Relaxed structures: P4mm PbTiO3(100) on Pm-3m RbHgF3(100)

5 cells of PbTiO3(100) on 4 of RbHgF3(100), with [012] along [010]; the film is strained by +4.0% and −2.0% in the plane and −0.8% along its normal. The learned potential PET-MAD placed the film on the substrate, for up to three pairs of terminations. DFT then relaxed up to 6 Å on each side of the interface, with the rest of the substrate held and the rest of the film rigid, and the same atoms of each slab alone.

The interface (60 F, 20 Hg, 75 O, 25 Pb, 20 Rb and 25 Ti atoms), relaxed in r2SCAN+rVV10:
225
Lattice="9.059 0 0 0 9.059 0 0 0 53.76" pbc="T T F"
F 2.248 2.269 7.112
F 6.777 2.269 7.112
F 2.248 6.798 7.112
F 6.777 6.798 7.112
Rb 4.517 4.524 7.535
Rb 9.047 4.524 7.535
Rb 4.517 9.053 7.535
Rb 9.047 9.053 7.535
Hg 2.257 2.265 9.331
Hg 6.787 2.265 9.331
Hg 2.257 6.794 9.331
Hg 6.787 6.794 9.331
F 2.243 4.528 9.449
F 6.773 4.528 9.449
F 2.243 9.058 9.449
F 6.773 9.058 9.449
F 4.523 2.247 9.451
F 9.052 2.247 9.451
F 4.523 6.776 9.451
F 9.052 6.776 9.451
F 2.265 2.267 11.603
F 6.794 2.267 11.603
F 2.265 6.796 11.603
F 6.794 6.796 11.603
Rb 4.523 4.522 11.697
Rb 9.053 4.522 11.697
Rb 4.523 9.052 11.697
Rb 9.053 9.052 11.697
F 2.265 0 13.864
F 6.794 0 13.864
F 0 2.265 13.864
Hg 2.265 2.265 13.864
F 4.529 2.265 13.864
Hg 6.794 2.265 13.864
F 2.265 4.529 13.864
F 6.794 4.529 13.864
F 0 6.794 13.864
Hg 2.265 6.794 13.864
F 4.529 6.794 13.864
Hg 6.794 6.794 13.864
Rb 0 0 16.129
Rb 4.529 0 16.129
F 2.265 2.265 16.129
F 6.794 2.265 16.129
Rb 0 4.529 16.129
Rb 4.529 4.529 16.129
F 2.265 6.794 16.129
F 6.794 6.794 16.129
F 2.265 0 18.393
F 6.794 0 18.393
F 0 2.265 18.393
Hg 2.265 2.265 18.393
F 4.529 2.265 18.393
Hg 6.794 2.265 18.393
F 2.265 4.529 18.393
F 6.794 4.529 18.393
F 0 6.794 18.393
Hg 2.265 6.794 18.393
F 4.529 6.794 18.393
Hg 6.794 6.794 18.393
Rb 0 0 20.658
Rb 4.529 0 20.658
F 2.265 2.265 20.658
F 6.794 2.265 20.658
Rb 0 4.529 20.658
Rb 4.529 4.529 20.658
F 2.265 6.794 20.658
F 6.794 6.794 20.658
F 2.265 0 22.923
F 6.794 0 22.923
F 0 2.265 22.923
Hg 2.265 2.265 22.923
F 4.529 2.265 22.923
Hg 6.794 2.265 22.923
F 2.265 4.529 22.923
F 6.794 4.529 22.923
F 0 6.794 22.923
Hg 2.265 6.794 22.923
F 4.529 6.794 22.923
Hg 6.794 6.794 22.923
Rb 4.505 4.414 24.704
Rb 8.827 4.716 24.847
Rb 4.785 9.036 24.825
F 6.917 2.112 25.184
F 1.69 6.754 25.163
F 6.954 7.235 25.169
F 2.673 1.48 25.329
Rb 0.05 9.058 25.26
F 2.05 4.071 25.974
F 4.351 6.677 26.118
F 6.594 4.653 26.329
Hg 2.27 5.89 27.161
Hg 2.757 2.167 27.292
F 5.705 0.656 27.446
F 0.341 2.28 27.424
F 8.523 6.065 27.444
Hg 5.974 6.991 27.367
Hg 7.001 3.002 27.473
F 4.337 4.012 27.464
F 2.305 8.302 27.486
O 2.317 3.183 29.142
O 3.252 6.019 29.126
O 6.94 7.693 29.102
O 7.59 1.776 29.157
Ti 5.855 0.918 29.343
Ti 0.508 2.67 29.343
Ti 4.335 4.466 29.327
Ti 8.2 6.259 29.302
O 8.794 4.31 29.401
O 5.99 5.085 29.35
Ti 2.433 8.253 29.385
O 4.973 2.455 29.498
O 0.69 7.079 29.525
O 4.194 8.845 29.476
O 1.462 0.676 29.566
Pb 5.323 7.289 31.099
O 6.125 0.517 31.196
Pb 3.287 1.89 31.226
O 0.441 2.429 31.224
Pb 7.038 3.728 31.203
O 4.043 4.288 31.218
Pb 1.708 5.518 31.226
O 7.804 6.057 31.217
Pb 8.848 0.034 31.301
O 2.488 7.757 31.278
O 1.453 0.598 33.101
O 5.092 2.429 33.115
O 5.98 5.151 33.132
Ti 7.928 6.324 33.149
O 0.567 6.967 33.133
Ti 6.092 0.877 33.152
O 7.81 1.517 33.185
Ti 0.626 2.71 33.176
O 2.335 3.336 33.163
O 8.689 4.253 33.181
Ti 4.29 4.514 33.165
O 3.278 6.058 33.225
O 6.91 7.865 33.18
Ti 2.532 8.122 33.158
O 4.215 8.804 33.158
Pb 8.916 0.089 35.084
O 5.957 0.576 35.083
Pb 3.481 1.901 35.084
O 0.521 2.388 35.083
Pb 7.105 3.713 35.084
O 4.145 4.2 35.083
Pb 1.669 5.525 35.084
O 7.768 6.012 35.083
Pb 5.293 7.337 35.084
O 2.333 7.824 35.083
O 1.445 0.606 37.015
Ti 6.109 0.887 37.014
O 7.812 1.49 37.014
O 5.069 2.418 37.015
Ti 0.673 2.699 37.014
O 2.377 3.302 37.014
O 8.693 4.23 37.015
Ti 4.297 4.511 37.014
O 6 5.114 37.014
O 3.257 6.042 37.015
Ti 7.921 6.322 37.014
O 0.565 6.926 37.014
O 6.881 7.854 37.015
Ti 2.485 8.134 37.014
O 4.188 8.738 37.014
Pb 8.916 0.089 38.948
O 5.957 0.576 38.947
Pb 3.481 1.901 38.948
O 0.521 2.388 38.947
Pb 7.105 3.713 38.948
O 4.145 4.2 38.947
Pb 1.669 5.525 38.948
O 7.768 6.012 38.947
Pb 5.293 7.337 38.948
O 2.333 7.824 38.947
O 1.445 0.606 40.879
Ti 6.109 0.887 40.878
O 7.812 1.49 40.878
O 5.069 2.418 40.879
Ti 0.673 2.699 40.878
O 2.377 3.302 40.878
O 8.693 4.23 40.879
Ti 4.297 4.511 40.878
O 6 5.114 40.878
O 3.257 6.042 40.879
Ti 7.921 6.322 40.878
O 0.565 6.926 40.878
O 6.881 7.854 40.879
Ti 2.485 8.134 40.878
O 4.188 8.738 40.878
Pb 8.885 0.115 42.76
O 5.967 0.562 42.79
Pb 3.45 1.926 42.76
O 0.532 2.374 42.79
Pb 7.074 3.738 42.76
O 4.155 4.186 42.79
Pb 1.638 5.55 42.76
O 7.779 5.998 42.79
Pb 5.262 7.362 42.76
O 2.343 7.809 42.79
O 1.413 0.597 44.758
Ti 6.091 0.875 44.788
O 7.84 1.476 44.764
O 5.037 2.409 44.758
Ti 0.655 2.686 44.788
O 2.404 3.287 44.764
O 8.661 4.221 44.758
Ti 4.279 4.498 44.788
O 6.028 5.099 44.764
O 3.225 6.033 44.758
Ti 7.902 6.31 44.788
O 0.593 6.911 44.764
O 6.849 7.845 44.758
Ti 2.467 8.122 44.788
O 4.216 8.723 44.764
Pb 8.905 0.243 46.543
Pb 3.47 2.055 46.543
Pb 7.093 3.867 46.543
Pb 1.658 5.679 46.543
Pb 5.282 7.49 46.543
O 5.975 0.563 46.611
O 0.54 2.375 46.611
O 4.163 4.186 46.611
O 7.787 5.998 46.611
O 2.351 7.81 46.611

The strained slab of P4mm PbTiO3(100) alone (75 O, 25 Pb and 25 Ti atoms), relaxed in r2SCAN+rVV10:
125
Lattice="9.059 0 0 0 9.059 0 0 0 30.72" pbc="T T F"
O 1.449 0.562 6.668
O 5.997 5.096 6.673
O 3.257 6.048 6.715
O 4.164 8.803 6.682
O 7.72 1.429 6.838
O 5.127 2.415 6.835
O 2.45 3.335 6.75
O 8.81 4.05 6.771
O 0.387 6.886 6.75
O 6.824 7.865 6.771
Ti 5.991 0.81 6.924
Ti 0.82 2.559 6.884
Ti 4.242 4.495 6.898
Ti 7.682 6.316 6.875
Ti 2.55 8.105 6.852
Pb 7.064 3.499 8.303
Pb 1.425 5.433 8.305
Pb 8.836 8.985 8.357
O 2.376 7.877 8.638
O 5.905 0.551 8.729
O 0.66 2.331 8.682
O 4.194 4.271 8.679
O 7.711 6.017 8.676
Pb 3.451 1.845 8.755
Pb 5.166 7.235 8.854
O 7.805 1.533 10.622
O 5.072 2.403 10.623
Ti 0.655 2.694 10.642
O 2.379 3.298 10.626
O 8.733 4.238 10.633
Ti 7.919 6.278 10.64
O 0.532 6.958 10.611
O 6.864 7.832 10.624
O 4.149 8.725 10.614
O 1.48 0.598 10.674
Ti 6.139 0.883 10.665
Ti 4.281 4.524 10.668
O 5.96 5.178 10.669
O 3.287 6.057 10.651
Ti 2.419 8.107 10.652
Pb 8.905 0.071 12.553
O 5.945 0.558 12.552
Pb 3.47 1.883 12.553
O 0.51 2.37 12.552
Pb 7.093 3.694 12.553
O 4.133 4.182 12.552
Pb 1.658 5.506 12.553
O 7.757 5.993 12.552
Pb 5.281 7.318 12.553
O 2.322 7.805 12.552
O 1.434 0.588 14.484
Ti 6.098 0.868 14.483
O 7.801 1.472 14.483
O 5.058 2.4 14.484
Ti 0.662 2.68 14.483
O 2.365 3.284 14.483
O 8.681 4.211 14.484
Ti 4.286 4.492 14.483
O 5.989 5.096 14.483
O 3.246 6.023 14.484
Ti 7.909 6.304 14.483
O 0.553 6.907 14.483
O 6.869 7.835 14.484
Ti 2.474 8.116 14.483
O 4.177 8.719 14.483
Pb 8.905 0.071 16.417
O 5.945 0.558 16.416
Pb 3.47 1.883 16.417
O 0.51 2.37 16.416
Pb 7.093 3.694 16.417
O 4.133 4.182 16.416
Pb 1.658 5.506 16.417
O 7.757 5.993 16.416
Pb 5.281 7.318 16.417
O 2.322 7.805 16.416
O 1.434 0.588 18.348
Ti 6.098 0.868 18.347
O 7.801 1.472 18.347
O 5.058 2.4 18.348
Ti 0.662 2.68 18.347
O 2.365 3.284 18.347
O 8.681 4.211 18.348
Ti 4.286 4.492 18.347
O 5.989 5.096 18.347
O 3.246 6.023 18.348
Ti 7.909 6.304 18.347
O 0.553 6.907 18.347
O 6.869 7.835 18.348
Ti 2.474 8.116 18.347
O 4.177 8.719 18.347
Pb 8.874 0.096 20.229
Pb 3.439 1.908 20.229
Pb 7.062 3.72 20.229
Pb 1.627 5.531 20.229
Pb 5.251 7.343 20.229
O 5.956 0.544 20.259
O 0.52 2.356 20.259
O 4.144 4.167 20.259
O 7.767 5.979 20.259
O 2.332 7.791 20.259
O 1.402 0.579 22.227
O 7.828 1.457 22.233
O 5.026 2.391 22.227
O 2.393 3.269 22.233
O 8.649 4.202 22.227
O 6.017 5.081 22.233
O 3.214 6.014 22.227
O 0.581 6.893 22.233
O 6.838 7.826 22.227
O 4.205 8.704 22.233
Ti 6.079 0.856 22.257
Ti 0.644 2.668 22.257
Ti 4.268 4.48 22.257
Ti 7.891 6.291 22.257
Ti 2.456 8.103 22.257
Pb 8.894 0.225 24.012
Pb 3.459 2.037 24.012
Pb 7.082 3.848 24.012
Pb 1.647 5.66 24.012
Pb 5.27 7.472 24.012
O 5.964 0.544 24.08
O 0.528 2.356 24.08
O 4.152 4.168 24.08
O 7.776 5.98 24.08
O 2.34 7.792 24.08

The interface (60 F, 20 Hg, 75 O, 25 Pb, 20 Rb and 25 Ti atoms), relaxed in r2SCAN+rVV10:
225
Lattice="9.059 0 0 0 9.059 0 0 0 53.76" pbc="T T F"
Hg 2.259 2.261 6.755
F 4.524 2.257 6.837
Hg 6.788 2.261 6.755
F 9.053 2.257 6.837
F 2.259 4.522 6.825
F 6.788 4.522 6.825
Hg 2.259 6.791 6.755
F 4.524 6.786 6.837
Hg 6.788 6.791 6.755
F 9.053 6.786 6.837
F 2.259 9.052 6.825
F 6.788 9.052 6.825
Rb 4.524 4.523 8.991
Rb 9.053 4.523 8.991
Rb 4.524 9.052 8.991
Rb 9.053 9.052 8.991
F 2.259 2.259 9.055
F 6.789 2.259 9.055
F 2.259 6.789 9.055
F 6.789 6.789 9.055
F 2.265 0 11.307
F 6.794 0 11.307
F 0 2.265 11.307
Hg 2.265 2.265 11.307
F 4.529 2.265 11.307
Hg 6.794 2.265 11.307
F 2.265 4.529 11.307
F 6.794 4.529 11.307
F 0 6.794 11.307
Hg 2.265 6.794 11.307
F 4.529 6.794 11.307
Hg 6.794 6.794 11.307
Rb 0 0 13.571
Rb 4.529 0 13.571
F 2.265 2.265 13.571
F 6.794 2.265 13.571
Rb 0 4.529 13.571
Rb 4.529 4.529 13.571
F 2.265 6.794 13.571
F 6.794 6.794 13.571
F 2.265 0 15.836
F 6.794 0 15.836
F 0 2.265 15.836
Hg 2.265 2.265 15.836
F 4.529 2.265 15.836
Hg 6.794 2.265 15.836
F 2.265 4.529 15.836
F 6.794 4.529 15.836
F 0 6.794 15.836
Hg 2.265 6.794 15.836
F 4.529 6.794 15.836
Hg 6.794 6.794 15.836
Rb 0 0 18.101
Rb 4.529 0 18.101
F 2.265 2.265 18.101
F 6.794 2.265 18.101
Rb 0 4.529 18.101
Rb 4.529 4.529 18.101
F 2.265 6.794 18.101
F 6.794 6.794 18.101
F 2.265 0 20.366
F 6.794 0 20.366
F 0 2.265 20.366
Hg 2.265 2.265 20.366
F 4.529 2.265 20.366
Hg 6.794 2.265 20.366
F 2.265 4.529 20.366
F 6.794 4.529 20.366
F 0 6.794 20.366
Hg 2.265 6.794 20.366
F 4.529 6.794 20.366
Hg 6.794 6.794 20.366
Rb 9.052 4.473 22.413
Rb 0.077 0.049 22.508
Rb 4.542 8.998 22.549
F 2.029 2.317 22.622
Rb 4.57 4.577 22.556
F 6.577 6.728 22.604
F 2.426 6.897 22.647
F 6.889 2.429 22.665
F 4.27 2.113 24.724
F 8.905 6.267 24.669
F 7.256 0.243 24.798
Hg 2.268 2.491 24.924
Hg 6.945 6.785 24.88
F 1.825 8.906 24.916
Hg 6.852 2.278 25.032
F 2.861 4.974 25.017
F 0.256 2.825 25.059
Hg 2.331 6.94 25.059
F 4.976 7.278 25.107
F 6.38 4.307 25.215
Rb 8.257 4.835 27.428
Rb 0.671 1.1 27.49
F 7.009 2.119 27.525
Rb 4.359 3.173 27.477
Rb 6.022 8.56 27.546
F 8.743 7.54 27.645
F 3.384 0.4 27.666
F 1.678 3.76 27.683
O 6.114 3.913 29.504
O 6.963 6.54 29.51
O 7.897 0.243 29.61
Ti 3.478 0.532 29.621
O 5.174 1.194 29.603
Ti 7.069 2.358 29.644
O 8.771 2.961 29.6
Ti 1.774 4.156 29.622
O 3.467 4.807 29.588
O 0.739 5.657 29.64
O 4.336 7.46 29.612
Ti 8.873 7.757 29.609
O 2.516 2.075 29.67
O 1.502 8.444 29.661
Ti 5.277 5.904 29.817
Pb 2.546 6.99 31.347
Pb 0.811 1.52 31.412
Pb 8.145 5.109 31.429
O 3.387 0.201 31.518
O 6.95 2.079 31.509
O 1.591 3.844 31.512
O 8.75 7.435 31.509
Pb 6.235 8.782 31.464
Pb 4.422 3.255 31.598
O 5.241 5.647 31.591
O 7.896 0.259 33.445
O 5.179 1.171 33.434
O 2.485 2.058 33.447
O 8.819 2.978 33.448
Ti 8.911 7.766 33.449
O 1.553 8.404 33.438
Ti 3.482 0.498 33.451
Ti 7.129 2.334 33.47
O 6.094 3.863 33.489
Ti 1.685 4.144 33.456
O 3.396 4.761 33.459
O 0.664 5.679 33.453
Ti 5.317 5.989 33.514
O 7.014 6.61 33.504
O 4.304 7.514 33.496
O 3.344 0.209 35.382
Pb 0.869 1.534 35.382
O 6.968 2.021 35.382
Pb 4.492 3.346 35.382
O 1.533 3.833 35.382
Pb 8.116 5.158 35.382
O 5.156 5.645 35.382
Pb 2.681 6.969 35.382
O 8.78 7.457 35.382
Pb 6.304 8.781 35.382
O 7.892 0.239 37.313
Ti 3.497 0.52 37.313
O 5.2 1.123 37.312
O 2.457 2.051 37.313
Ti 7.12 2.331 37.313
O 8.823 2.935 37.312
O 6.08 3.863 37.313
Ti 1.685 4.143 37.313
O 3.388 4.747 37.312
O 0.645 5.675 37.313
Ti 5.308 5.955 37.313
O 7.011 6.559 37.312
O 4.269 7.486 37.313
Ti 8.932 7.767 37.313
O 1.576 8.37 37.312
O 3.344 0.209 39.246
Pb 0.869 1.534 39.246
O 6.968 2.021 39.246
Pb 4.492 3.346 39.246
O 1.533 3.833 39.246
Pb 8.116 5.158 39.246
O 5.156 5.645 39.246
Pb 2.681 6.969 39.246
O 8.78 7.457 39.246
Pb 6.304 8.781 39.246
O 7.892 0.239 41.178
Ti 3.497 0.52 41.177
O 5.2 1.123 41.177
O 2.457 2.051 41.178
Ti 7.12 2.331 41.177
O 8.823 2.935 41.177
O 6.08 3.863 41.178
Ti 1.685 4.143 41.177
O 3.388 4.747 41.177
O 0.645 5.675 41.178
Ti 5.308 5.955 41.177
O 7.011 6.559 41.177
O 4.269 7.486 41.178
Ti 8.932 7.767 41.177
O 1.576 8.37 41.177
O 3.355 0.195 43.089
Pb 0.838 1.559 43.058
O 6.978 2.007 43.089
Pb 4.462 3.371 43.058
O 1.543 3.819 43.089
Pb 8.085 5.183 43.058
O 5.167 5.63 43.089
Pb 2.65 6.995 43.058
O 8.79 7.442 43.089
Pb 6.273 8.806 43.058
O 7.86 0.23 45.056
Ti 3.478 0.507 45.087
O 5.227 1.108 45.062
O 2.425 2.042 45.056
Ti 7.102 2.319 45.087
O 8.851 2.92 45.062
O 6.048 3.854 45.056
Ti 1.667 4.131 45.087
O 3.416 4.732 45.062
O 0.613 5.665 45.056
Ti 5.29 5.943 45.087
O 7.039 6.544 45.062
O 4.237 7.477 45.056
Ti 8.914 7.755 45.087
O 1.604 8.356 45.062
Pb 0.858 1.688 46.841
Pb 4.481 3.499 46.841
Pb 8.105 5.311 46.841
Pb 2.67 7.123 46.841
Pb 6.293 8.935 46.841
O 3.363 0.195 46.909
O 6.986 2.007 46.909
O 1.551 3.819 46.909
O 5.175 5.631 46.909
O 8.798 7.443 46.909

The interface (60 F, 20 Hg, 75 O, 25 Pb, 20 Rb and 25 Ti atoms), relaxed in r2SCAN+rVV10:
225
Lattice="9.059 0 0 0 9.059 0 0 0 53.76" pbc="T T F"
F 2.248 2.269 6.999
F 6.777 2.269 6.999
F 2.248 6.798 6.999
F 6.777 6.798 6.999
Rb 4.517 4.524 7.422
Rb 9.047 4.524 7.422
Rb 4.517 9.053 7.422
Rb 9.047 9.053 7.422
Hg 2.257 2.265 9.218
Hg 6.787 2.265 9.218
Hg 2.257 6.794 9.218
Hg 6.787 6.794 9.218
F 4.523 2.247 9.338
F 9.052 2.247 9.338
F 2.243 4.528 9.336
F 6.773 4.528 9.336
F 4.523 6.776 9.338
F 9.052 6.776 9.338
F 2.243 9.058 9.336
F 6.773 9.058 9.336
F 2.265 2.267 11.49
F 6.794 2.267 11.49
F 2.265 6.796 11.49
F 6.794 6.796 11.49
Rb 4.523 4.522 11.584
Rb 9.053 4.522 11.584
Rb 4.523 9.052 11.584
Rb 9.053 9.052 11.584
F 2.265 0 13.751
F 6.794 0 13.751
F 0 2.265 13.751
Hg 2.265 2.265 13.751
F 4.529 2.265 13.751
Hg 6.794 2.265 13.751
F 2.265 4.529 13.751
F 6.794 4.529 13.751
F 0 6.794 13.751
Hg 2.265 6.794 13.751
F 4.529 6.794 13.751
Hg 6.794 6.794 13.751
Rb 0 0 16.016
Rb 4.529 0 16.016
F 2.265 2.265 16.016
F 6.794 2.265 16.016
Rb 0 4.529 16.016
Rb 4.529 4.529 16.016
F 2.265 6.794 16.016
F 6.794 6.794 16.016
F 2.265 0 18.28
F 6.794 0 18.28
F 0 2.265 18.28
Hg 2.265 2.265 18.28
F 4.529 2.265 18.28
Hg 6.794 2.265 18.28
F 2.265 4.529 18.28
F 6.794 4.529 18.28
F 0 6.794 18.28
Hg 2.265 6.794 18.28
F 4.529 6.794 18.28
Hg 6.794 6.794 18.28
Rb 0 0 20.545
Rb 4.529 0 20.545
F 2.265 2.265 20.545
F 6.794 2.265 20.545
Rb 0 4.529 20.545
Rb 4.529 4.529 20.545
F 2.265 6.794 20.545
F 6.794 6.794 20.545
F 2.265 0 22.81
F 6.794 0 22.81
F 0 2.265 22.81
Hg 2.265 2.265 22.81
F 4.529 2.265 22.81
Hg 6.794 2.265 22.81
F 2.265 4.529 22.81
F 6.794 4.529 22.81
F 0 6.794 22.81
Hg 2.265 6.794 22.81
F 4.529 6.794 22.81
Hg 6.794 6.794 22.81
Rb 4.473 4.583 24.634
Rb 0.08 4.546 24.778
Rb 0.154 0.199 24.903
F 7.149 2.178 25.031
F 1.837 6.916 25.043
F 2.548 2.578 25.085
Rb 4.46 8.725 25.188
F 6.504 6.431 25.254
F 2.39 0.167 26.904
F 4.008 6.463 26.917
F 5.028 3.362 27
F 7.793 4.318 27.026
Hg 2.744 2.766 27.225
F 1.497 4.85 27.22
F 0.457 2.074 27.269
Hg 7.239 2.108 27.297
Hg 1.573 7.169 27.336
F 8.525 8.257 27.319
F 5.866 0.348 27.378
Hg 6.089 5.735 27.389
Pb 6.842 8.215 29.113
Pb 0.146 4.375 29.191
Pb 1.212 0.739 29.278
O 2.329 2.932 29.318
O 0.744 6.591 29.348
O 7.788 1.193 29.355
O 5.894 4.841 29.384
O 4.245 8.319 29.486
Pb 5.121 2.604 29.576
Pb 3.543 6.158 29.587
O 0.546 2.123 31.244
Ti 0.65 6.951 31.245
O 8.78 8.509 31.245
Ti 4.257 8.758 31.245
O 6.037 0.346 31.276
O 3.255 1.241 31.299
Ti 7.857 1.515 31.3
O 6.861 3.065 31.255
Ti 2.437 3.224 31.312
O 4.172 3.877 31.274
O 1.487 4.792 31.283
Ti 6.218 5.137 31.289
O 7.885 5.801 31.26
O 5.118 6.618 31.381
O 2.422 7.529 31.352
Pb 1.653 0.648 33.223
O 7.789 1.204 33.209
O 2.342 2.984 33.222
Pb 8.912 4.352 33.228
O 6.033 4.782 33.219
Pb 3.447 6.158 33.229
O 0.557 6.617 33.216
Pb 7.024 7.97 33.185
O 4.184 8.427 33.249
Pb 5.253 2.522 33.271
O 6.015 0.287 35.142
O 3.272 1.215 35.142
Ti 7.936 1.496 35.142
O 0.58 2.099 35.142
O 6.896 3.027 35.142
Ti 2.5 3.307 35.142
O 4.203 3.911 35.142
O 1.46 4.839 35.142
Ti 6.124 5.119 35.142
O 7.827 5.723 35.142
O 5.084 6.65 35.142
Ti 0.688 6.931 35.142
O 2.392 7.534 35.142
O 8.708 8.462 35.142
Ti 4.312 8.743 35.142
Pb 1.684 0.698 37.076
O 7.783 1.185 37.075
Pb 5.308 2.51 37.076
O 2.348 2.997 37.075
Pb 8.931 4.322 37.076
O 5.972 4.809 37.075
Pb 3.496 6.133 37.076
O 0.536 6.621 37.075
Pb 7.12 7.945 37.076
O 4.16 8.432 37.075
O 6.015 0.287 39.006
O 3.272 1.215 39.007
Ti 7.936 1.496 39.006
O 0.58 2.099 39.006
O 6.896 3.027 39.007
Ti 2.5 3.307 39.006
O 4.203 3.911 39.006
O 1.46 4.839 39.007
Ti 6.124 5.119 39.006
O 7.827 5.723 39.006
O 5.084 6.65 39.007
Ti 0.688 6.931 39.006
O 2.392 7.534 39.006
O 8.708 8.462 39.007
Ti 4.312 8.743 39.006
Pb 1.684 0.698 40.94
O 7.783 1.185 40.939
Pb 5.308 2.51 40.94
O 2.348 2.997 40.939
Pb 8.931 4.322 40.94
O 5.972 4.809 40.939
Pb 3.496 6.133 40.94
O 0.536 6.621 40.939
Pb 7.12 7.945 40.94
O 4.16 8.432 40.939
O 3.293 1.225 42.848
Ti 7.934 1.506 42.833
O 6.917 3.037 42.848
Ti 2.499 3.318 42.833
O 1.481 4.849 42.848
Ti 6.122 5.13 42.833
O 5.105 6.66 42.848
Ti 0.687 6.941 42.833
O 8.729 8.472 42.848
Ti 4.311 8.753 42.833
O 6.005 0.326 42.857
O 0.57 2.138 42.857
O 4.194 3.95 42.857
O 7.817 5.762 42.857
O 2.382 7.573 42.857
O 7.817 1.208 44.796
O 2.381 3.019 44.796
O 6.005 4.831 44.796
O 0.569 6.643 44.796
O 4.193 8.455 44.796
Pb 1.617 0.64 44.953
Pb 5.241 2.452 44.953
Pb 8.864 4.264 44.953
Pb 3.429 6.075 44.953
Pb 7.053 7.887 44.953
Ti 7.921 1.484 46.592
Ti 2.485 3.296 46.592
Ti 6.109 5.108 46.592
Ti 0.674 6.92 46.592
Ti 4.297 8.731 46.592
O 5.993 0.322 46.721
O 3.319 1.212 46.717
O 0.557 2.133 46.721
O 6.942 3.024 46.717
O 4.181 3.945 46.721
O 1.507 4.836 46.717
O 7.805 5.757 46.721
O 5.13 6.648 46.717
O 2.369 7.569 46.721
O 8.754 8.459 46.717

The strained slab of P4mm PbTiO3(100) alone (75 O, 25 Pb and 25 Ti atoms), relaxed in r2SCAN+rVV10:
125
Lattice="9.059 0 0 0 9.059 0 0 0 30.72" pbc="T T F"
O 7.835 1.167 6.707
O 2.337 3.002 6.707
O 5.94 4.824 6.707
O 0.556 6.617 6.707
O 4.223 8.408 6.706
Pb 1.621 0.866 6.771
Pb 5.258 2.683 6.769
Pb 8.938 4.482 6.764
Pb 3.52 6.278 6.765
Pb 7.104 8.097 6.772
O 3.234 1.21 8.542
Ti 7.901 1.486 8.527
O 6.849 3.025 8.539
Ti 2.466 3.293 8.534
Ti 6.105 5.107 8.533
O 7.849 5.708 8.546
Ti 0.677 6.922 8.526
O 2.427 7.526 8.549
Ti 4.289 8.735 8.522
O 6.05 0.277 8.555
O 0.603 2.082 8.564
O 4.218 3.889 8.557
O 1.414 4.834 8.565
O 5.046 6.643 8.58
O 8.675 8.454 8.566
O 7.788 1.182 10.522
O 2.355 2.986 10.523
O 5.98 4.795 10.523
O 0.544 6.612 10.523
O 4.168 8.431 10.523
Pb 1.641 0.72 10.556
Pb 5.262 2.534 10.56
Pb 8.89 4.351 10.558
Pb 3.458 6.166 10.552
Pb 7.08 7.973 10.551
O 6.008 0.29 12.436
O 3.265 1.218 12.437
Ti 7.928 1.498 12.436
O 0.572 2.102 12.436
O 6.888 3.029 12.437
Ti 2.493 3.31 12.436
O 4.196 3.913 12.436
O 1.453 4.841 12.437
Ti 6.117 5.122 12.436
O 7.82 5.725 12.436
O 5.077 6.653 12.437
Ti 0.681 6.934 12.436
O 2.384 7.537 12.436
O 8.7 8.465 12.437
Ti 4.305 8.745 12.436
Pb 1.677 0.701 14.37
O 7.776 1.188 14.37
Pb 5.301 2.512 14.37
O 2.341 2.999 14.37
Pb 8.924 4.324 14.37
O 5.964 4.811 14.37
Pb 3.489 6.136 14.37
O 0.529 6.623 14.37
Pb 7.112 7.948 14.37
O 4.152 8.435 14.37
O 6.008 0.29 16.3
O 3.265 1.218 16.301
Ti 7.928 1.498 16.3
O 0.572 2.102 16.3
O 6.888 3.029 16.301
Ti 2.493 3.31 16.3
O 4.196 3.913 16.3
O 1.453 4.841 16.301
Ti 6.117 5.122 16.3
O 7.82 5.725 16.3
O 5.077 6.653 16.301
Ti 0.681 6.934 16.3
O 2.384 7.537 16.3
O 8.7 8.465 16.301
Ti 4.305 8.745 16.3
Pb 1.677 0.701 18.234
O 7.776 1.188 18.234
Pb 5.301 2.512 18.234
O 2.341 2.999 18.234
Pb 8.924 4.324 18.234
O 5.964 4.811 18.234
Pb 3.489 6.136 18.234
O 0.529 6.623 18.234
Pb 7.112 7.948 18.234
O 4.152 8.435 18.234
O 3.286 1.228 20.143
Ti 7.927 1.508 20.127
O 6.909 3.039 20.143
Ti 2.492 3.32 20.127
O 1.474 4.851 20.143
Ti 6.115 5.132 20.127
O 5.098 6.663 20.143
Ti 0.68 6.944 20.127
O 8.721 8.475 20.143
Ti 4.303 8.756 20.127
O 5.998 0.329 20.151
O 0.563 2.141 20.151
O 4.186 3.952 20.151
O 7.81 5.764 20.151
O 2.374 7.576 20.151
O 7.809 1.21 22.091
O 2.374 3.022 22.091
O 5.997 4.834 22.091
O 0.562 6.646 22.091
O 4.186 8.457 22.091
Pb 1.61 0.642 22.247
Pb 5.234 2.454 22.247
Pb 8.857 4.266 22.247
Pb 3.422 6.078 22.247
Pb 7.045 7.89 22.247
Ti 7.913 1.487 23.886
Ti 2.478 3.299 23.886
Ti 6.102 5.11 23.886
Ti 0.666 6.922 23.886
Ti 4.29 8.734 23.886
O 5.985 0.324 24.015
O 3.311 1.215 24.011
O 0.55 2.136 24.015
O 6.935 3.026 24.011
O 4.174 3.948 24.015
O 1.5 4.838 24.011
O 7.797 5.759 24.015
O 5.123 6.65 24.011
O 2.362 7.571 24.015
O 8.747 8.462 24.011
